Relaxed structures: F-43m SiGe(110) on P-3m1 BaMg2P2(0001)

6 cells of SiGe(110) on 8 of BaMg2P2(0001), with [1-10] along [1-100]; the film is strained by +4.9% and −3.7% in the plane and −0.9% along its normal. The learned potential PET-MAD placed the film on the substrate, for up to three pairs of terminations. DFT then relaxed up to 6 Å on each side of the interface, with the rest of the substrate held and the rest of the film rigid, and the same atoms of each slab alone.

The interface (Ba24Ge72H12Mg48P48Si72), relaxed in r2SCAN+rVV10:
276
Lattice="0 7.5345 0 -17.4001 0 0 0 0 60.48" pbc="T T F"
Mg -15.231 1.257 7.433
Mg -10.881 1.257 7.433
Mg -6.531 1.257 7.433
Mg -2.181 1.257 7.433
Mg -13.056 5.025 7.433
Mg -8.706 5.025 7.433
Mg -4.356 5.025 7.433
Mg -0.006 5.025 7.433
P -13.054 2.511 7.985
P -8.704 2.511 7.985
P -4.354 2.511 7.985
P -0.004 2.511 7.985
P -15.229 6.279 7.985
P -10.879 6.279 7.985
P -6.529 6.279 7.985
P -2.179 6.279 7.985
Ba -13.049 0.003 10.166
Ba -8.699 0.003 10.166
Ba -4.349 0.003 10.166
Ba 0.001 0.003 10.166
Ba -15.224 3.77 10.166
Ba -10.874 3.77 10.166
Ba -6.524 3.77 10.166
Ba -2.174 3.77 10.166
P -15.225 1.256 12.251
P -10.875 1.256 12.251
P -6.525 1.256 12.251
P -2.175 1.256 12.251
P -13.05 5.023 12.251
P -8.7 5.023 12.251
P -4.35 5.023 12.251
P 0 5.023 12.251
Mg -13.05 2.511 13.01
Mg -8.7 2.511 13.01
Mg -4.35 2.511 13.01
Mg 0 2.511 13.01
Mg -15.225 6.279 13.01
Mg -10.875 6.279 13.01
Mg -6.525 6.279 13.01
Mg -2.175 6.279 13.01
Mg -15.225 1.256 14.868
Mg -10.875 1.256 14.868
Mg -6.525 1.256 14.868
Mg -2.175 1.256 14.868
Mg -13.05 5.023 14.868
Mg -8.7 5.023 14.868
Mg -4.35 5.023 14.868
Mg 0 5.023 14.868
P -13.05 2.511 15.627
P -8.7 2.511 15.627
P -4.35 2.511 15.627
P 0 2.511 15.627
P -15.225 6.279 15.627
P -10.875 6.279 15.627
P -6.525 6.279 15.627
P -2.175 6.279 15.627
Ba -13.05 0 17.728
Ba -8.7 0 17.728
Ba -4.35 0 17.728
Ba 0 0 17.728
Ba -15.225 3.767 17.728
Ba -10.875 3.767 17.728
Ba -6.525 3.767 17.728
Ba -2.175 3.767 17.728
P -15.225 1.256 19.83
P -10.875 1.256 19.83
P -6.525 1.256 19.83
P -2.175 1.256 19.83
P -13.05 5.023 19.83
P -8.7 5.023 19.83
P -4.35 5.023 19.83
P 0 5.023 19.83
Mg -13.05 2.511 20.589
Mg -8.7 2.511 20.589
Mg -4.35 2.511 20.589
Mg 0 2.511 20.589
Mg -15.225 6.279 20.589
Mg -10.875 6.279 20.589
Mg -6.525 6.279 20.589
Mg -2.175 6.279 20.589
Mg -15.225 1.256 22.446
Mg -10.875 1.256 22.446
Mg -6.525 1.256 22.446
Mg -2.175 1.256 22.446
Mg -13.05 5.023 22.446
Mg -8.7 5.023 22.446
Mg -4.35 5.023 22.446
Mg 0 5.023 22.446
P -13.05 2.511 23.205
P -8.7 2.511 23.205
P -4.35 2.511 23.205
P 0 2.511 23.205
P -15.225 6.279 23.205
P -10.875 6.279 23.205
P -6.525 6.279 23.205
P -2.175 6.279 23.205
Ba -2.145 3.762 25.223
Ba -17.389 0.028 25.335
Ba -8.669 0.027 25.334
Ba -6.583 3.716 25.342
Ba -15.156 3.79 25.306
Ba -10.859 3.82 25.278
Ba -13.087 7.524 25.308
Ba -4.354 7.527 25.301
P -10.923 1.281 27.021
P -4.341 4.983 27.033
P -17.384 5.023 27.068
P -8.679 5.032 27.333
P -15.178 1.285 27.373
P -6.785 1.272 28.022
P -2.055 1.187 28.117
Mg -17.213 2.679 28.052
P -13.121 5.05 28.103
Mg -10.656 6.486 28.1
Mg -12.978 2.38 28.167
Mg -2.256 5.972 28.2
Mg -6.462 6.096 28.153
Mg -9.109 2.647 28.292
Mg -4.239 2.738 28.304
Mg -15.45 6.377 28.263
Si -1.071 1.086 30.211
Ge -10.984 3.172 30.337
Si -12.542 5.012 30.348
Si -6.598 1.271 30.36
Si -1.215 5.075 30.432
Ge -16.956 6.788 30.435
Ge -5.13 6.933 30.423
Ge -5.247 3.189 30.606
Ge -11.109 6.889 30.585
Ge -17.347 3.125 30.773
Si -12.292 1.305 30.974
Si -6.469 5.106 31.023
Ge -8.213 1.203 32.248
Ge -2.399 1.205 32.336
Ge -14.083 4.99 32.254
Ge -14.17 1.234 32.393
Si -9.739 3.025 32.418
Si -15.598 3.136 32.397
Ge -8.347 4.965 32.423
Si -15.579 6.857 32.373
Si -3.85 3.09 32.504
Ge -2.41 4.961 32.515
Si -3.867 6.825 32.451
Si -9.701 6.897 32.478
Si -12.614 1.23 34.332
Si -6.833 1.221 34.281
Si -0.994 1.207 34.316
Si -12.648 4.983 34.267
Si -6.785 4.973 34.33
Ge -16.956 3.106 34.388
Ge -11.149 3.11 34.353
Ge -5.331 3.072 34.378
Si -0.976 5.004 34.396
Ge -16.911 6.875 34.364
Ge -11.16 6.87 34.365
Ge -5.337 6.891 34.354
Ge -14.03 1.225 36.287
Ge -8.23 1.225 36.287
Ge -2.43 1.225 36.287
Si -15.497 3.109 36.287
Si -9.697 3.109 36.287
Si -3.897 3.109 36.287
Ge -14.03 4.993 36.287
Ge -8.23 4.993 36.287
Ge -2.43 4.993 36.287
Si -15.497 6.876 36.287
Si -9.697 6.876 36.287
Si -3.897 6.876 36.287
Si -12.597 1.226 38.225
Si -6.797 1.226 38.225
Si -0.997 1.226 38.225
Ge -16.93 3.109 38.225
Ge -11.13 3.109 38.225
Ge -5.33 3.109 38.225
Si -12.597 4.993 38.225
Si -6.797 4.993 38.225
Si -0.997 4.993 38.225
Ge -16.93 6.876 38.225
Ge -11.13 6.876 38.225
Ge -5.33 6.876 38.225
Ge -14.03 1.225 40.163
Ge -8.23 1.225 40.163
Ge -2.43 1.225 40.163
Si -15.497 3.109 40.163
Si -9.697 3.109 40.163
Si -3.897 3.109 40.163
Ge -14.03 4.993 40.163
Ge -8.23 4.993 40.163
Ge -2.43 4.993 40.163
Si -15.497 6.876 40.163
Si -9.697 6.876 40.163
Si -3.897 6.876 40.163
Si -12.597 1.226 42.1
Si -6.797 1.226 42.1
Si -0.997 1.226 42.1
Ge -16.93 3.109 42.1
Ge -11.13 3.109 42.1
Ge -5.33 3.109 42.1
Si -12.597 4.993 42.1
Si -6.797 4.993 42.1
Si -0.997 4.993 42.1
Ge -16.93 6.876 42.1
Ge -11.13 6.876 42.1
Ge -5.33 6.876 42.1
Ge -14.03 1.225 44.038
Ge -8.23 1.225 44.038
Ge -2.43 1.225 44.038
Si -15.497 3.109 44.038
Si -9.697 3.109 44.038
Si -3.897 3.109 44.038
Ge -14.03 4.993 44.038
Ge -8.23 4.993 44.038
Ge -2.43 4.993 44.038
Si -15.497 6.876 44.038
Si -9.697 6.876 44.038
Si -3.897 6.876 44.038
Si -12.597 1.226 45.976
Si -6.797 1.226 45.976
Si -0.997 1.226 45.976
Ge -16.93 3.109 45.975
Ge -11.13 3.109 45.975
Ge -5.33 3.109 45.975
Si -12.597 4.993 45.976
Si -6.797 4.993 45.976
Si -0.997 4.993 45.976
Ge -16.93 6.876 45.975
Ge -11.13 6.876 45.975
Ge -5.33 6.876 45.975
Ge -14.029 1.227 47.91
Ge -8.229 1.227 47.91
Ge -2.429 1.227 47.91
Si -15.497 3.111 47.912
Si -9.697 3.111 47.912
Si -3.897 3.111 47.912
Ge -14.029 4.994 47.91
Ge -8.229 4.994 47.91
Ge -2.429 4.994 47.91
Si -15.497 6.878 47.912
Si -9.697 6.878 47.912
Si -3.897 6.878 47.912
Si -12.59 1.229 49.844
Si -6.79 1.229 49.844
Si -0.99 1.229 49.844
Ge -16.931 3.112 49.845
Ge -11.132 3.112 49.845
Ge -5.332 3.112 49.845
Si -12.59 4.996 49.844
Si -6.79 4.996 49.844
Si -0.99 4.996 49.844
Ge -16.931 6.879 49.845
Ge -11.132 6.879 49.845
Ge -5.332 6.879 49.845
Ge -14.058 1.232 51.722
Ge -8.258 1.232 51.722
Ge -2.458 1.232 51.722
Si -15.473 3.116 51.74
Si -9.673 3.116 51.74
Si -3.873 3.116 51.74
Ge -14.058 4.999 51.722
Ge -8.258 4.999 51.722
Ge -2.458 4.999 51.722
Si -15.473 6.883 51.74
Si -9.673 6.883 51.74
Si -3.873 6.883 51.74
H -13.223 1.234 53.013
H -7.423 1.234 53.013
H -1.622 1.234 53.013
H -16.286 3.117 52.992
H -10.486 3.117 52.992
H -4.686 3.117 52.992
H -13.223 5.002 53.013
H -7.423 5.002 53.013
H -1.622 5.002 53.013
H -16.286 6.885 52.992
H -10.486 6.885 52.992
H -4.686 6.885 52.992

The strained slab of F-43m SiGe(110) alone (Ge72H12Si72), relaxed in r2SCAN+rVV10:
156
Lattice="0 7.5345 0 -17.4001 0 0 0 0 35.84" pbc="T T F"
Ge -16.73 3.157 6.56
Ge -10.93 3.157 6.561
Ge -5.13 3.157 6.56
Ge -16.73 6.924 6.56
Ge -10.93 6.924 6.561
Ge -5.13 6.924 6.56
Si -12.142 1.273 7.317
Si -6.342 1.273 7.317
Si -0.542 1.273 7.316
Si -12.142 5.041 7.318
Si -6.342 5.04 7.317
Si -0.542 5.04 7.317
Ge -14.042 1.272 8.709
Ge -8.241 1.272 8.709
Ge -2.441 1.272 8.708
Si -15.488 3.156 8.67
Si -9.688 3.155 8.67
Si -3.888 3.155 8.669
Ge -14.041 5.039 8.709
Ge -8.241 5.039 8.709
Ge -2.441 5.039 8.709
Si -15.488 6.923 8.67
Si -9.688 6.923 8.67
Si -3.888 6.923 8.67
Si -12.542 1.273 10.649
Si -6.742 1.272 10.649
Si -0.942 1.272 10.649
Ge -16.869 3.156 10.645
Ge -11.069 3.156 10.645
Ge -5.268 3.156 10.644
Si -12.542 5.04 10.649
Si -6.742 5.039 10.649
Si -0.942 5.04 10.649
Ge -16.869 6.923 10.645
Ge -11.069 6.923 10.645
Ge -5.269 6.923 10.644
Ge -13.983 1.271 12.595
Ge -8.183 1.271 12.595
Ge -2.382 1.271 12.595
Si -15.449 3.155 12.595
Si -9.649 3.155 12.595
Si -3.849 3.155 12.595
Ge -13.983 5.038 12.595
Ge -8.183 5.038 12.595
Ge -2.382 5.038 12.595
Si -15.449 6.922 12.595
Si -9.649 6.922 12.595
Si -3.849 6.922 12.595
Si -12.549 1.271 14.533
Si -6.749 1.271 14.533
Si -0.949 1.271 14.533
Ge -16.883 3.155 14.533
Ge -11.083 3.155 14.533
Ge -5.283 3.155 14.533
Si -12.549 5.039 14.533
Si -6.749 5.039 14.533
Si -0.949 5.039 14.533
Ge -16.883 6.922 14.533
Ge -11.083 6.922 14.533
Ge -5.283 6.922 14.533
Ge -13.983 1.271 16.47
Ge -8.183 1.271 16.47
Ge -2.382 1.271 16.47
Si -15.449 3.155 16.47
Si -9.649 3.155 16.47
Si -3.849 3.155 16.47
Ge -13.983 5.038 16.47
Ge -8.183 5.038 16.47
Ge -2.382 5.038 16.47
Si -15.449 6.922 16.47
Si -9.649 6.922 16.47
Si -3.849 6.922 16.47
Si -12.549 1.271 18.408
Si -6.749 1.271 18.408
Si -0.949 1.271 18.408
Ge -16.883 3.155 18.408
Ge -11.083 3.155 18.408
Ge -5.283 3.155 18.408
Si -12.549 5.039 18.408
Si -6.749 5.039 18.408
Si -0.949 5.039 18.408
Ge -16.883 6.922 18.408
Ge -11.083 6.922 18.408
Ge -5.283 6.922 18.408
Ge -13.983 1.271 20.346
Ge -8.183 1.271 20.346
Ge -2.382 1.271 20.346
Si -15.449 3.155 20.346
Si -9.649 3.155 20.346
Si -3.849 3.155 20.346
Ge -13.983 5.038 20.346
Ge -8.183 5.038 20.346
Ge -2.382 5.038 20.346
Si -15.449 6.922 20.346
Si -9.649 6.922 20.346
Si -3.849 6.922 20.346
Si -12.549 1.271 22.283
Si -6.749 1.271 22.283
Si -0.949 1.271 22.283
Ge -16.883 3.155 22.283
Ge -11.083 3.155 22.283
Ge -5.283 3.155 22.283
Si -12.549 5.039 22.283
Si -6.749 5.039 22.283
Si -0.949 5.039 22.283
Ge -16.883 6.922 22.283
Ge -11.083 6.922 22.283
Ge -5.283 6.922 22.283
Ge -13.981 1.272 24.218
Ge -8.181 1.272 24.218
Ge -2.381 1.272 24.218
Si -15.45 3.157 24.22
Si -9.649 3.157 24.22
Si -3.849 3.157 24.22
Ge -13.981 5.04 24.218
Ge -8.181 5.04 24.218
Ge -2.381 5.04 24.218
Si -15.45 6.924 24.22
Si -9.649 6.924 24.22
Si -3.849 6.924 24.22
Si -12.542 1.275 26.152
Si -6.742 1.275 26.152
Si -0.942 1.275 26.152
Ge -16.884 3.158 26.153
Ge -11.084 3.158 26.153
Ge -5.284 3.158 26.153
Si -12.542 5.042 26.152
Si -6.742 5.042 26.152
Si -0.942 5.042 26.152
Ge -16.884 6.925 26.153
Ge -11.084 6.925 26.153
Ge -5.284 6.925 26.153
Ge -14.01 1.278 28.03
Ge -8.21 1.278 28.03
Ge -2.41 1.278 28.03
Si -15.425 3.162 28.047
Si -9.626 3.162 28.047
Si -3.825 3.162 28.047
Ge -14.01 5.045 28.03
Ge -8.21 5.045 28.03
Ge -2.41 5.045 28.03
Si -15.425 6.929 28.047
Si -9.626 6.929 28.047
Si -3.825 6.929 28.047
H -13.175 1.28 29.321
H -7.375 1.28 29.321
H -1.575 1.28 29.321
H -16.238 3.163 29.3
H -10.438 3.163 29.3
H -4.638 3.163 29.3
H -13.175 5.047 29.321
H -7.375 5.047 29.321
H -1.575 5.047 29.321
H -16.238 6.93 29.3
H -10.438 6.93 29.3
H -4.638 6.93 29.3
